Relaxed structures from a DFT study of an O vacancy holding one H in amorphous In-Ga-Zn oxide (In:Ga:Zn = 1:4:1)

They can include metastable forms and reference structures, such as a clean host or a free molecule. Learned potentials proposed many of the starting structures, and made any amorphous part.

A periodic cell (Ga48HIn12O101Zn12, charge +1), relaxed in r2SCAN:
174
Lattice="12.9534 0 0 0 12.9534 0 0 0 12.9534" pbc="T T T"
O 3.679 12.048 0.033
O 12.175 5.324 0.1
O 4.751 5.468 0.204
O 1.731 9.018 0.297
O 8.803 9.147 0.45
Ga 0.227 10.069 0.37
O 9.674 6.45 0.773
O 2.687 3.416 0.9
H 7.004 6.948 0.918
Ga 2.872 5.332 1.092
Zn 10.479 8.249 1.293
Zn 7.324 9.987 1.458
O 1.282 0.201 1.553
In 7.222 1.729 1.59
Ga 9.69 12.431 1.615
O 5.919 3.318 1.682
O 10.314 3.661 1.707
Zn 5.353 6.851 1.724
O 9.219 1.274 1.809
In 2.896 11.897 1.925
In 12.467 4.586 1.976
Zn 2.707 8.665 1.984
O 11.384 0.052 2.141
O 3.455 6.823 2.12
O 0.569 10.715 2.116
O 12.756 2.566 2.171
O 8.276 11.507 2.325
In 1.883 2.074 2.43
O 1.443 5.232 2.405
Ga 10.962 1.953 2.45
O 3.743 10.181 2.475
O 3.608 0.75 2.801
In 9.403 5.295 2.762
O 6.34 8.905 2.791
O 11.136 8.877 2.941
Ga 12.914 12.362 2.942
O 1.412 8.074 3.297
O 6.597 0.755 3.369
Zn 6.151 4.298 3.361
O 11.38 5.599 3.446
O 6.071 6.181 3.41
O 8.897 7.226 3.507
Ga 1.996 6.409 3.714
Ga 7.118 7.587 3.838
In 12.945 9.407 3.79
Ga 4.933 1.382 3.863
O 8.078 4.017 3.885
Zn 4.917 9.789 3.932
Ga 7.673 12.254 3.896
O 1.024 0.482 4.057
O 4.801 3.174 4.194
O 11.165 2.019 4.304
O 1.77 3.052 4.3
Ga 10.013 8.471 4.321
O 12.202 11.35 4.409
Zn 0.129 2.084 4.83
O 3.351 5.617 4.769
O 6.542 11.107 4.8
O 9.126 12.731 4.919
Ga 3.255 3.786 5.006
O 9.179 9.943 4.997
Ga 11.945 6.097 5.095
Zn 2.556 12.837 5.092
O 3.925 8.422 5.219
O 3.562 11.113 5.225
O 0.819 6.237 5.319
O 11.271 7.786 5.524
O 4.373 0.796 5.571
Ga 10.152 1.231 5.58
O 7.198 8.087 5.614
Ga 8.057 3.763 5.726
O 0.956 9.69 5.744
Ga 4.119 6.784 5.974
Ga 7.493 9.887 6.022
Ga 2.778 9.636 6.054
Ga 0.032 11.307 6.093
Ga 9.963 11.373 6.06
O 11.46 4.936 6.415
In 5.208 11.886 6.357
O 9.215 2.489 6.504
O 8.529 5.397 6.451
O 6.635 2.943 6.613
O 1.344 12.478 6.616
O 3.558 3.266 6.747
O 10.856 0.028 6.807
O 12.735 2.087 6.765
Ga 5.053 2.03 6.906
O 11.477 10.57 6.883
O 5.421 5.988 6.997
O 5.866 10.006 7.032
Ga 1.251 6.171 7.126
In 7.269 6.83 7.295
O 8.597 10.838 7.261
O 6.361 0.417 7.434
Ga 12.329 3.704 7.524
O 3.007 6.557 7.518
In 11.681 8.678 7.491
O 1.071 4.442 7.732
Ga 0.687 0.771 7.773
In 10.042 5.575 7.903
O 2.849 9.408 7.896
In 7.899 1.754 8.064
O 0.16 7.288 8.091
O 4.215 11.97 8.216
Ga 2.438 3.27 8.254
O 10.113 7.646 8.307
Ga 4.637 5.356 8.6
Ga 10.962 0.107 8.746
O 4.431 1.677 8.662
O 7.29 8.425 8.669
Ga 6.116 9.825 8.814
O 12.769 12.462 8.794
O 11.293 4.289 8.937
O 9.087 0.138 8.955
O 1.504 1.872 8.956
Zn 3.342 7.873 9.049
Ga 8.523 11.332 9.044
O 6.047 4.191 9.125
O 8.293 6.097 9.14
Ga 3.265 10.723 9.076
Ga 5.511 0.041 9.163
O 8.642 3.303 9.327
O 3.502 4.139 9.432
O 11.445 1.764 9.499
O 6.751 11.424 9.538
O 12.437 9.512 9.611
Ga 8.836 7.987 9.674
Ga 5.005 2.874 9.923
O 4.689 6.696 9.86
Ga 0.189 7.843 9.895
O 6.63 1.517 10.007
Ga 7.591 4.667 10.032
O 4.664 9.634 10.001
Ga 10.321 3.12 10.08
O 9.089 9.871 10.086
Ga 12.934 11.219 10.217
O 2.04 11.415 10.226
O 1.942 8.003 10.386
O 11 11.875 10.432
Zn 0.258 2.061 10.556
O 4.69 12.687 10.827
O 12.364 6.495 10.868
O 1.198 3.683 11.264
O 9.514 7.389 11.346
O 10.027 4.394 11.445
Ga 2.914 12.593 11.363
Ga 7.611 1.449 11.537
O 9.455 1.641 11.501
O 6.764 7.91 11.515
O 6.742 5.153 11.606
Ga 5.393 6.511 11.577
Ga 10.709 0.285 11.675
O 2.017 1.186 11.721
O 4.578 2.94 11.736
Ga 5.479 9.252 11.692
Ga 0.546 5.309 11.779
In 10.099 10.123 11.851
Ga 10.727 6.041 12.024
O 12.096 1.384 12.091
Ga 2.706 2.894 12.084
Ga 2.482 7.837 12.111
O 0.224 11.455 12.097
O 4.3 7.994 12.365
Ga 5.468 12.182 12.446
O 2.052 6.082 12.523
O 7.547 2.93 12.68
Ga 8.184 7.471 12.77
O 6.144 10.517 12.801
O 9.909 11.99 12.821
Zn 0.45 0.325 12.863
O 6.807 0.392 12.877
Zn 9.537 3.255 12.934
Ga 5.852 3.933 12.867
O 11.622 9.18 12.915

A periodic cell (Ga48HIn12O101Zn12, charge +1), relaxed in HSE06:
174
Lattice="12.9534 0 0 0 12.9534 0 0 0 12.9534" pbc="T T T"
O 3.694 12.063 0.022
O 12.183 5.331 0.114
O 4.754 5.467 0.207
O 1.712 9.002 0.29
Ga 0.222 10.067 0.353
O 8.803 9.146 0.452
O 9.688 6.454 0.783
O 2.679 3.419 0.903
H 7.033 6.923 0.924
Ga 2.853 5.334 1.095
Zn 10.487 8.258 1.302
O 1.294 0.202 1.549
Zn 7.326 9.998 1.462
In 7.217 1.714 1.57
Ga 9.697 12.45 1.615
O 5.944 3.317 1.673
O 10.309 3.664 1.72
Zn 5.337 6.816 1.729
O 9.214 1.284 1.805
In 2.931 11.937 1.91
In 12.461 4.587 1.98
Zn 2.691 8.674 1.978
O 3.438 6.821 2.113
O 0.539 10.721 2.09
O 11.381 0.07 2.157
O 12.754 2.578 2.192
O 8.287 11.523 2.325
In 1.879 2.075 2.429
O 1.428 5.238 2.406
Ga 10.959 1.964 2.467
O 3.703 10.207 2.493
O 3.622 0.776 2.781
In 9.414 5.301 2.774
O 6.348 8.921 2.807
Ga 12.922 12.37 2.929
O 11.157 8.837 2.969
O 1.41 8.076 3.3
O 6.598 0.755 3.352
Zn 6.175 4.292 3.358
O 6.085 6.182 3.4
O 11.38 5.586 3.453
O 8.898 7.226 3.511
Ga 1.981 6.41 3.713
Ga 7.12 7.591 3.837
In 0.009 9.428 3.76
Ga 4.941 1.389 3.858
O 8.093 4.041 3.906
Zn 4.907 9.793 3.926
Ga 7.681 12.264 3.897
O 1.044 0.476 4.046
O 4.811 3.178 4.193
O 11.16 2.011 4.316
O 1.783 3.046 4.288
Ga 10.015 8.463 4.337
O 12.226 11.351 4.391
Zn 0.135 2.074 4.824
O 3.334 5.62 4.774
O 6.559 11.122 4.81
O 9.128 12.727 4.93
Ga 3.263 3.785 4.995
O 9.19 9.944 4.998
Ga 11.932 6.099 5.099
Zn 2.564 12.836 5.114
O 3.929 8.423 5.231
O 3.582 11.119 5.245
O 0.803 6.244 5.319
O 4.393 0.794 5.562
Ga 10.152 1.223 5.591
O 11.225 7.755 5.564
O 7.218 8.087 5.615
Ga 8.059 3.762 5.74
O 0.98 9.703 5.712
Ga 4.096 6.784 5.982
Ga 7.506 9.89 6.017
Ga 2.791 9.642 6.057
Ga 0.043 11.297 6.074
Ga 9.966 11.369 6.069
O 11.447 4.937 6.413
In 5.227 11.887 6.36
O 9.2 2.472 6.507
O 8.514 5.393 6.475
O 6.635 2.941 6.62
O 1.325 12.487 6.614
O 3.545 3.25 6.731
O 10.852 0.02 6.816
O 12.73 2.092 6.763
Ga 5.053 2.03 6.903
O 11.494 10.554 6.855
O 5.405 6.021 7.018
O 5.892 10.014 7.032
Ga 1.231 6.177 7.123
In 7.262 6.836 7.295
O 8.62 10.814 7.273
O 6.369 0.418 7.433
Ga 12.314 3.706 7.516
O 2.983 6.562 7.513
In 11.662 8.679 7.502
O 1.053 4.447 7.724
Ga 0.671 0.774 7.773
In 10.04 5.593 7.893
O 2.863 9.415 7.897
In 7.894 1.752 8.068
O 0.146 7.297 8.089
Ga 2.424 3.278 8.233
O 4.238 11.961 8.213
O 10.122 7.642 8.337
Ga 4.635 5.362 8.611
O 4.438 1.672 8.653
O 7.29 8.414 8.68
Ga 10.957 0.117 8.754
Ga 6.129 9.826 8.812
O 12.764 12.475 8.806
O 9.084 0.135 8.947
O 1.497 1.881 8.939
O 11.261 4.286 8.914
Zn 3.32 7.867 9.049
Ga 8.534 11.327 9.048
O 6.032 4.189 9.119
O 8.289 6.09 9.131
Ga 3.284 10.724 9.076
Ga 5.522 0.041 9.156
O 8.622 3.285 9.355
O 3.497 4.133 9.407
O 11.436 1.773 9.504
O 6.764 11.42 9.531
O 12.444 9.511 9.603
Ga 8.833 7.979 9.685
Ga 4.993 2.871 9.913
O 4.669 6.69 9.873
Ga 0.177 7.838 9.894
O 6.624 1.515 10.007
Ga 7.573 4.667 10.014
O 4.681 9.637 9.998
Ga 10.312 3.127 10.077
O 9.091 9.867 10.105
Ga 12.929 11.217 10.206
O 2.056 11.421 10.215
O 1.926 7.992 10.389
O 10.992 11.879 10.428
Zn 0.261 2.064 10.554
O 4.7 12.678 10.816
O 12.364 6.493 10.878
O 1.198 3.685 11.275
Ga 2.929 12.597 11.348
O 9.496 7.359 11.352
Ga 7.615 1.456 11.526
O 9.454 1.627 11.508
O 10.063 4.375 11.462
O 6.753 7.901 11.537
O 6.725 5.138 11.589
Ga 5.389 6.508 11.583
Ga 10.715 0.285 11.671
O 2.034 1.184 11.717
O 4.567 2.953 11.725
Ga 5.474 9.243 11.691
Ga 0.542 5.307 11.787
In 10.08 10.134 11.869
Ga 10.726 6.032 12.038
O 12.111 1.364 12.083
Ga 2.702 2.895 12.09
Ga 2.475 7.83 12.107
O 0.234 11.444 12.075
O 4.288 7.996 12.356
Ga 5.479 12.179 12.429
O 2.049 6.079 12.523
O 7.544 2.925 12.673
Zn 0.473 0.307 12.846
Ga 8.19 7.468 12.78
O 6.135 10.514 12.795
O 9.931 11.993 12.829
O 6.808 0.393 12.863
Zn 9.536 3.243 12.94
Ga 5.851 3.93 12.86
O 11.606 9.197 12.911

A periodic cell (Ga48HIn12O101Zn12, net moment 1 μB), relaxed in r2SCAN:
174
Lattice="12.9534 0 0 0 12.9534 0 0 0 12.9534" pbc="T T T"
Ga 5.76 3.945 0.022
O 3.665 11.934 0.024
O 12.241 5.285 0.054
O 1.853 9.017 0.241
O 6.159 10.448 0.183
Ga 5.521 8.744 0.262
Ga 0.37 10.099 0.325
O 8.999 9.262 0.434
O 9.869 6.598 0.613
O 4.732 5.365 0.673
O 2.61 3.34 0.917
Ga 2.849 5.261 1.177
Zn 10.695 8.303 1.252
O 1.306 0.216 1.555
In 7.182 1.634 1.569
Zn 7.603 10.05 1.569
Ga 9.739 12.475 1.632
O 10.297 3.674 1.685
O 9.193 1.289 1.838
O 5.836 3.152 1.764
H 7.648 5.461 1.778
In 2.929 11.901 1.937
In 12.372 4.599 1.965
Zn 5.176 6.793 1.977
O 11.414 0.114 2.125
Zn 2.592 8.668 2.054
O 0.629 10.725 2.095
O 12.72 2.595 2.292
O 3.281 6.828 2.271
O 1.379 5.133 2.436
O 3.774 10.13 2.411
O 8.383 11.565 2.436
Ga 10.919 1.992 2.48
In 1.848 2.084 2.483
In 9.216 5.273 2.706
O 6.508 8.948 2.844
O 3.583 0.735 2.89
O 11.013 9.071 2.907
Ga 12.932 12.39 2.912
O 1.145 7.987 3.144
Zn 6.173 4.293 3.337
O 6.563 0.732 3.394
O 11.248 5.641 3.398
O 8.888 7.244 3.599
Ga 1.857 6.392 3.706
O 5.827 6.314 3.839
In 12.856 9.441 3.751
Ga 4.933 1.452 3.883
Zn 4.987 9.885 3.887
O 7.987 4.019 4.025
Ga 7.157 7.628 3.971
Ga 7.669 12.291 3.972
O 0.992 0.503 4.061
O 4.767 3.243 4.232
O 11.078 2.044 4.338
Ga 9.971 8.552 4.313
O 1.759 3.011 4.379
O 12.161 11.409 4.362
Zn 0.055 2.105 4.807
O 3.206 5.62 4.795
O 6.529 11.115 4.833
Ga 11.868 6.131 5.043
O 4.001 8.448 5.038
O 9.078 12.784 5.022
Ga 3.214 3.803 5.065
O 9.148 9.989 5.064
Zn 2.571 12.896 5.068
O 3.584 11.148 5.151
O 0.741 6.257 5.312
Ga 4.571 6.723 5.323
O 11.319 7.883 5.424
O 4.361 0.853 5.598
O 0.99 9.752 5.555
Ga 10.099 1.296 5.66
O 7.165 8.125 5.744
Ga 7.972 3.799 5.836
Ga 2.811 9.613 5.91
Ga 0.068 11.34 6.008
Ga 7.47 9.927 6.124
Ga 9.956 11.415 6.117
O 11.354 4.987 6.369
In 5.174 11.915 6.382
O 9.187 2.55 6.61
O 6.591 2.881 6.647
O 8.376 5.445 6.562
O 1.329 12.531 6.589
O 12.647 2.133 6.754
O 3.539 3.342 6.819
O 5.411 5.948 6.759
O 11.528 10.61 6.843
O 10.805 0.071 6.868
Ga 4.988 2.05 6.975
Ga 1.334 6.22 7.091
O 5.87 10.08 7.132
O 8.606 10.871 7.326
In 11.723 8.703 7.413
O 6.318 0.412 7.506
Ga 12.276 3.785 7.466
In 7.099 6.873 7.475
O 3.031 6.548 7.623
Ga 0.636 0.819 7.734
O 1.024 4.485 7.682
O 2.621 9.469 7.716
In 9.955 5.608 7.887
O 0.154 7.309 8.033
In 7.841 1.76 8.123
O 10.091 7.705 8.168
O 4.096 12.103 8.168
Ga 2.371 3.342 8.309
Ga 4.468 5.429 8.349
O 4.365 1.739 8.733
Ga 10.927 0.144 8.788
O 7.28 8.511 8.808
O 12.736 12.528 8.787
O 1.434 1.918 8.937
O 11.232 4.327 8.898
Zn 3.416 8.001 8.942
Ga 3.174 10.746 8.898
O 9.054 0.168 9.041
O 5.96 4.242 8.972
Ga 5.997 9.842 8.958
Ga 8.432 11.382 9.088
Ga 5.421 0.08 9.201
O 8.268 6.162 9.222
O 8.576 3.343 9.363
O 3.45 4.263 9.444
O 5.029 6.82 9.495
O 11.374 1.794 9.575
Ga 8.951 8.138 9.572
O 12.451 9.531 9.625
O 6.683 11.449 9.626
O 4.389 9.602 9.75
Ga 0.239 7.854 9.831
Ga 4.931 3.022 9.925
O 6.572 1.571 10.024
Ga 7.456 4.686 9.956
Ga 10.271 3.191 10.079
O 9.15 9.971 10.095
O 1.998 11.44 10.127
Ga 0.037 11.261 10.179
O 1.985 7.889 10.32
O 11.062 11.939 10.493
Zn 0.225 2.064 10.552
O 12.459 6.472 10.826
O 4.67 12.633 10.86
O 1.229 3.648 11.236
Ga 5.57 6.7 11.231
O 9.729 7.513 11.169
Ga 2.892 12.499 11.362
O 10.031 4.447 11.454
O 6.499 5.112 11.522
Ga 7.538 1.471 11.552
O 9.391 1.694 11.556
Ga 10.694 0.386 11.698
O 2.022 1.125 11.704
O 4.526 3.001 11.753
Ga 0.635 5.282 11.766
In 10.289 10.241 11.791
Ga 10.867 6.056 11.923
Ga 2.507 7.782 12.045
O 12.103 1.443 12.135
Ga 2.683 2.823 12.109
O 4.334 7.849 12.091
O 0.32 11.493 12.079
O 6.843 7.769 12.168
Ga 5.474 12.001 12.423
O 2.11 6.042 12.564
Ga 8.582 7.615 12.639
O 7.456 2.958 12.708
O 6.777 0.314 12.839
O 11.774 9.215 12.848
O 9.938 12.047 12.836
Zn 0.464 0.356 12.863
Zn 9.454 3.313 12.933

A periodic cell (Ga48HIn12O101Zn12, net moment 1 μB), relaxed in HSE06:
174
Lattice="12.9534 0 0 0 12.9534 0 0 0 12.9534" pbc="T T T"
Ga 5.76 3.942 0.014
O 3.673 11.951 0.014
O 12.237 5.29 0.066
O 1.829 9.007 0.247
O 6.159 10.46 0.179
Ga 5.522 8.762 0.259
Ga 0.362 10.106 0.311
O 8.995 9.271 0.424
O 9.873 6.616 0.602
O 4.724 5.36 0.654
O 2.602 3.345 0.919
Ga 2.837 5.267 1.171
Zn 10.692 8.326 1.244
O 1.311 0.22 1.553
In 7.179 1.631 1.558
Zn 7.605 10.068 1.571
Ga 9.743 12.498 1.632
O 10.295 3.676 1.698
O 9.185 1.302 1.842
O 5.862 3.164 1.757
H 7.675 5.462 1.8
In 2.95 11.935 1.921
In 12.368 4.602 1.968
Zn 5.168 6.762 1.983
Zn 2.596 8.674 2.049
O 11.41 0.133 2.142
O 0.601 10.737 2.072
O 12.718 2.607 2.306
O 3.277 6.821 2.264
O 1.365 5.153 2.428
O 3.748 10.163 2.423
O 8.396 11.579 2.437
Ga 10.918 2.003 2.497
In 1.845 2.084 2.477
In 9.224 5.259 2.746
O 6.513 8.957 2.843
O 3.597 0.757 2.858
O 11.046 9.016 2.929
Ga 12.937 12.401 2.904
O 1.175 8.004 3.175
Zn 6.195 4.279 3.347
O 6.566 0.732 3.38
O 11.25 5.617 3.414
O 8.89 7.242 3.603
Ga 1.858 6.393 3.707
In 12.88 9.463 3.723
O 5.834 6.319 3.844
Ga 4.936 1.447 3.877
Zn 4.983 9.885 3.879
O 7.998 4.012 4.049
Ga 7.162 7.637 3.962
Ga 7.678 12.301 3.971
O 1.012 0.498 4.054
O 4.778 3.235 4.232
Ga 9.984 8.535 4.327
O 12.181 11.41 4.349
O 11.077 2.037 4.351
O 1.767 3.015 4.356
Zn 0.065 2.098 4.803
O 3.212 5.619 4.794
O 6.546 11.128 4.836
O 4.01 8.448 5.043
O 9.085 12.775 5.028
Ga 3.22 3.799 5.05
Ga 11.871 6.124 5.05
O 9.164 9.983 5.061
Zn 2.575 12.886 5.094
O 3.599 11.15 5.169
O 0.742 6.252 5.316
Ga 4.575 6.723 5.321
O 11.292 7.85 5.461
O 1.008 9.764 5.527
O 4.377 0.843 5.588
Ga 10.103 1.282 5.668
O 7.186 8.128 5.736
Ga 7.973 3.783 5.855
Ga 2.819 9.613 5.905
Ga 0.074 11.329 5.995
Ga 7.484 9.93 6.11
Ga 9.962 11.406 6.119
O 11.35 4.984 6.372
In 5.191 11.911 6.382
O 9.169 2.519 6.616
O 8.38 5.431 6.567
O 1.306 12.536 6.59
O 6.586 2.885 6.672
O 12.645 2.134 6.752
O 3.516 3.304 6.796
O 5.398 5.994 6.789
O 11.539 10.59 6.82
O 10.807 0.058 6.875
Ga 4.986 2.042 6.969
Ga 1.322 6.221 7.099
O 5.893 10.083 7.121
O 8.624 10.849 7.327
In 11.709 8.697 7.419
O 6.325 0.408 7.501
Ga 12.264 3.782 7.462
In 7.119 6.873 7.451
O 3.012 6.541 7.643
Ga 0.618 0.818 7.737
O 1.006 4.486 7.68
O 2.625 9.476 7.707
In 9.959 5.62 7.878
O 0.146 7.316 8.037
In 7.833 1.752 8.134
O 10.092 7.701 8.181
O 4.113 12.095 8.16
Ga 2.357 3.342 8.283
Ga 4.459 5.451 8.377
O 4.377 1.73 8.726
Ga 10.919 0.148 8.794
O 7.269 8.489 8.81
O 12.726 12.536 8.8
O 1.424 1.924 8.924
O 11.203 4.318 8.88
Ga 6.001 9.834 8.942
Ga 3.182 10.748 8.886
O 9.05 0.157 9.03
O 5.939 4.252 8.984
Zn 3.396 8.004 8.956
Ga 8.434 11.373 9.081
Ga 5.431 0.075 9.193
O 8.262 6.149 9.198
O 8.553 3.328 9.387
O 3.439 4.245 9.42
O 11.359 1.798 9.581
O 4.981 6.811 9.553
Ga 8.941 8.134 9.572
O 12.458 9.534 9.617
O 6.689 11.436 9.608
O 4.393 9.602 9.728
Ga 0.228 7.854 9.835
Ga 4.912 3.021 9.912
Ga 7.441 4.691 9.945
O 6.573 1.557 10.023
Ga 10.257 3.195 10.076
O 9.146 9.966 10.101
O 2.008 11.451 10.111
Ga 0.042 11.258 10.17
O 1.966 7.903 10.336
Zn 0.223 2.075 10.547
O 11.053 11.94 10.496
O 12.453 6.476 10.837
O 4.681 12.616 10.848
O 9.698 7.488 11.16
O 1.225 3.654 11.25
Ga 5.552 6.687 11.272
Ga 2.905 12.504 11.343
Ga 7.541 1.476 11.546
O 10.052 4.434 11.461
O 6.504 5.111 11.523
O 9.389 1.685 11.562
Ga 10.7 0.392 11.693
O 2.045 1.127 11.701
O 4.519 3.01 11.742
Ga 0.624 5.285 11.776
In 10.269 10.266 11.794
Ga 10.858 6.054 11.931
O 12.119 1.428 12.125
Ga 2.681 2.83 12.112
Ga 2.501 7.785 12.052
O 4.325 7.858 12.119
O 0.338 11.489 12.058
O 6.832 7.751 12.207
Ga 5.479 12.011 12.418
O 2.101 6.047 12.562
Ga 8.581 7.621 12.64
O 7.455 2.953 12.704
Zn 0.49 0.346 12.843
O 6.772 0.325 12.835
O 11.754 9.248 12.837
O 9.954 12.061 12.844
Zn 9.451 3.316 12.938

A periodic cell (Ga48HIn12O101Zn12, charge -1), relaxed in r2SCAN:
174
Lattice="12.9534 0 0 0 12.9534 0 0 0 12.9534" pbc="T T T"
O 6.806 0.377 0.033
O 12.199 5.388 0.087
O 4.735 5.482 0.097
O 3.677 12.051 0.076
O 1.748 9.015 0.358
O 8.812 9.2 0.358
Ga 0.256 10.09 0.393
O 9.716 6.571 0.582
O 2.708 3.446 0.925
H 6.951 7.06 0.874
Ga 2.944 5.37 1.104
Zn 10.491 8.286 1.248
Zn 7.345 9.995 1.416
Zn 5.358 7.261 1.486
O 1.29 0.215 1.587
O 10.463 3.555 1.608
Ga 9.643 12.442 1.627
O 5.794 3.484 1.763
In 12.449 4.573 1.948
O 9.22 1.247 2.006
In 2.884 11.893 1.959
O 11.402 0.014 2.102
In 7.442 2.255 2.091
O 3.6 6.85 2.096
Zn 2.716 8.633 2.055
O 0.61 10.712 2.152
O 12.825 2.561 2.251
Ga 11.016 1.918 2.443
O 1.453 5.277 2.378
O 8.298 11.437 2.366
In 1.921 2.093 2.46
In 9.242 5.278 2.55
O 3.749 10.177 2.486
O 6.279 8.83 2.696
O 3.579 0.732 2.905
O 11.145 8.976 2.873
Ga 12.91 12.35 2.966
O 6.577 0.775 3.411
Zn 5.978 4.473 3.425
O 11.315 5.632 3.353
O 8.874 7.388 3.386
O 1.428 8.036 3.351
Ga 1.847 6.338 3.816
Ga 7.137 7.623 3.842
In 12.944 9.379 3.806
Ga 4.932 1.406 3.915
O 7.737 3.589 3.902
Zn 4.942 9.842 3.937
Ga 7.658 12.277 3.88
O 5.873 6.293 4.033
O 1.008 0.448 4.103
Ga 10.01 8.548 4.244
O 11.153 1.984 4.314
O 1.717 3.064 4.337
O 4.721 3.191 4.262
O 12.201 11.328 4.437
Zn 0.099 2.067 4.82
O 3.238 5.593 4.822
O 6.531 11.094 4.777
O 9.102 12.732 4.932
Ga 11.849 6.072 5.023
O 9.213 9.986 5.021
Ga 3.184 3.763 5.094
O 4.013 8.427 5.143
Zn 2.56 12.817 5.102
O 3.574 11.103 5.25
O 0.724 6.195 5.365
Ga 4.597 6.707 5.389
O 11.309 7.831 5.411
O 4.361 0.796 5.627
Ga 10.107 1.235 5.588
O 7.241 8.14 5.619
Ga 7.903 3.638 5.73
O 1.004 9.674 5.731
Ga 2.838 9.568 6.037
Ga 7.516 9.924 6.036
Ga 0.072 11.282 6.105
Ga 9.993 11.391 6.071
O 11.371 4.901 6.339
O 8.407 5.322 6.352
In 5.209 11.896 6.387
O 9.146 2.453 6.536
O 1.358 12.469 6.655
O 10.839 0.041 6.826
O 12.717 2.079 6.77
O 6.551 2.906 6.76
O 3.481 3.231 6.827
O 5.369 6.021 6.924
O 11.509 10.569 6.91
Ga 4.978 2.007 6.993
O 5.873 10.027 7.031
Ga 1.293 6.172 7.151
In 7.215 6.815 7.261
O 8.597 10.887 7.26
In 11.685 8.637 7.411
O 6.361 0.374 7.513
Ga 12.278 3.714 7.469
O 1.004 4.438 7.733
O 2.984 6.45 7.709
Ga 0.672 0.776 7.782
In 9.925 5.493 7.805
O 2.861 9.409 7.883
In 7.864 1.74 8.147
O 0.204 7.347 8.082
O 10.085 7.605 8.152
Ga 2.357 3.301 8.334
O 4.219 11.97 8.251
Ga 4.471 5.419 8.513
O 7.303 8.451 8.618
Ga 10.956 0.123 8.767
O 4.419 1.656 8.75
Ga 6.11 9.827 8.811
O 12.755 12.481 8.818
O 11.239 4.296 8.872
O 9.092 0.146 8.999
O 1.46 1.867 8.998
Zn 3.317 7.867 9.034
Ga 8.505 11.356 9.041
O 5.952 4.265 9.094
O 8.255 6.11 9.061
Ga 3.256 10.719 9.08
Ga 5.506 0.045 9.235
O 8.623 3.365 9.283
O 11.411 1.777 9.545
O 3.458 4.137 9.489
Ga 8.881 8.027 9.551
O 6.749 11.404 9.577
O 12.431 9.55 9.651
O 4.699 6.713 9.843
Ga 4.988 2.928 9.947
Ga 0.23 7.903 9.888
Ga 7.52 4.697 9.958
O 4.663 9.631 9.999
O 9.145 9.9 10.018
O 6.638 1.563 10.105
Ga 10.29 3.158 10.065
Ga 12.951 11.247 10.249
O 2.043 11.433 10.231
O 1.97 8.113 10.428
O 11.024 11.913 10.492
Zn 0.24 2.078 10.599
O 12.426 6.516 10.829
O 4.688 12.654 10.876
O 9.562 7.446 11.19
O 1.205 3.694 11.3
O 10.069 4.442 11.409
Ga 2.913 12.591 11.406
O 9.399 1.704 11.523
Ga 5.412 6.481 11.524
O 6.772 7.91 11.463
O 6.787 5.145 11.588
Ga 10.663 0.358 11.693
Ga 7.54 1.471 11.726
Ga 5.503 9.27 11.665
O 2.025 1.197 11.759
O 4.594 2.941 11.768
Ga 0.585 5.341 11.796
In 10.139 10.192 11.8
Ga 10.777 6.102 11.935
O 12.086 1.409 12.125
Ga 2.727 2.907 12.112
Ga 2.52 7.875 12.141
O 0.288 11.484 12.129
O 4.35 8.029 12.421
O 2.086 6.122 12.537
Ga 5.484 12.215 12.519
Ga 8.248 7.529 12.633
O 6.127 10.508 12.819
O 9.861 12.044 12.821
Zn 0.436 0.355 12.909
O 7.547 2.966 12.875
Zn 9.542 3.328 12.901
Ga 5.859 3.958 12.914
O 11.646 9.241 12.887
